Relaxed surfaces of W3CaLi4O12 (P2/c)

Miller indices refer to the conventional cell with roughly a = 15.3 Å, b = 5.9 Å, c = 5.0 Å, beta = 104.2°. A slab's termination, or an adsorbate's site, needn't be the most stable one. Unless it was free, the lattice is the bulk crystal's, which may come from another functional.

A (001) slab (6 Ca, 24 Li, 72 O and 18 W atoms), relaxed in r2SCAN:
120
Lattice="6.0132 0 0 0 15.117 0 0 0 30.4692" pbc="T T F"
O 4.204 4.647 7.648
O 0.223 6.638 7.695
O 5.847 1.37 7.994
O 3.774 14.618 8.294
O 5.622 11.264 8.446
O 3.333 9.59 8.538
W 5.103 5.711 8.697
Ca 1.795 7.859 8.974
Li 0.739 2.697 9.086
Li 3.762 3.373 9.128
W 4.904 0.49 9.182
O 3.798 6.754 9.397
W 4.561 10.379 9.517
Li 0.61 12.617 9.544
Li 3.647 13.311 9.699
O 5.529 4.191 9.826
O 3.895 1.692 10.078
O 2.101 3.875 10.064
O 0.462 6.404 10.245
O 5.488 14.117 10.252
O 0.581 1.246 10.498
O 5.476 9.114 10.5
O 3.786 11.613 10.574
O 2.099 13.883 10.637
O 0.686 11.334 10.972
O 2.241 8.891 11.07
W 1.089 4.871 11.175
Li 2.515 2.326 11.325
Li 5.245 2.26 11.494
Ca 4.407 7.34 11.558
W 1.024 14.923 11.612
Li 5.192 12.231 11.934
Li 2.4 12.362 11.857
O 2.372 5.807 11.988
W 1.079 9.878 11.994
O 0.645 3.465 12.36
O 5.596 5.633 12.518
O 2.148 0.79 12.59
O 3.942 3.218 12.601
O 5.421 0.579 12.801
O 0.526 13.512 12.813
O 0.363 8.438 13.056
O 2.124 10.775 13.12
O 3.839 13.264 13.076
O 5.375 10.641 13.211
W 4.962 4.251 13.644
O 3.672 8.26 13.562
Li 0.769 1.714 13.827
Li 3.441 1.705 13.767
Ca 1.685 6.768 13.961
W 4.961 14.28 14.019
Li 0.74 11.683 14.333
Li 3.406 11.78 14.281
W 4.896 9.238 14.399
O 3.747 5.239 14.474
O 5.434 2.865 14.842
O 0.492 5.049 14.924
O 3.903 0.236 14.985
O 2.11 2.632 15.014
O 0.58 -0.001 15.223
O 5.433 12.918 15.246
O 5.521 7.868 15.546
O 3.903 10.286 15.455
O 2.11 12.681 15.484
O 0.579 10.052 15.627
O 2.267 7.679 15.995
Li 5.273 1.234 16.136
W 1.117 3.679 16.071
Li 2.607 1.137 16.189
W 1.052 13.754 16.45
Ca 4.328 6.149 16.509
Li 5.244 11.203 16.642
Li 2.572 11.212 16.703
W 1.052 8.666 16.825
O 2.341 4.658 16.907
O 3.889 2.142 17.349
O 0.638 2.276 17.258
O 5.65 4.479 17.413
O 2.174 14.77 17.393
O 0.592 12.338 17.668
O 5.488 14.522 17.657
O 2.072 9.699 17.868
O 3.866 12.127 17.88
O 0.418 7.284 17.952
O 5.368 9.452 18.109
Li 0.821 0.686 18.535
W 4.934 3.039 18.475
O 3.641 7.11 18.481
Li 3.614 0.555 18.612
Ca 1.607 5.577 18.911
W 4.989 13.112 18.857
Li 0.768 10.657 18.975
Li 3.498 10.591 19.145
W 4.924 8.046 19.294
O 3.772 4.026 19.399
O 5.327 1.583 19.497
O 3.914 14.151 19.832
O 2.227 1.304 19.895
O 0.537 3.803 19.969
O 5.432 11.671 19.971
O 5.552 6.513 20.224
O 0.525 13.917 20.217
O 3.913 9.042 20.405
O 2.118 11.225 20.391
O 0.484 8.726 20.643
Li 2.366 14.723 20.77
Li 5.403 0.3 20.925
W 1.453 2.538 20.952
O 2.216 6.163 21.072
Li 2.251 9.544 21.342
W 1.109 12.428 21.287
Li 5.275 10.22 21.383
Ca 4.218 5.058 21.495
W 0.911 7.206 21.772
O 2.681 3.327 21.931
O 0.391 1.653 22.023
O 2.239 13.416 22.175
O 0.166 11.547 22.475
O 5.79 6.279 22.774
O 1.809 8.27 22.821
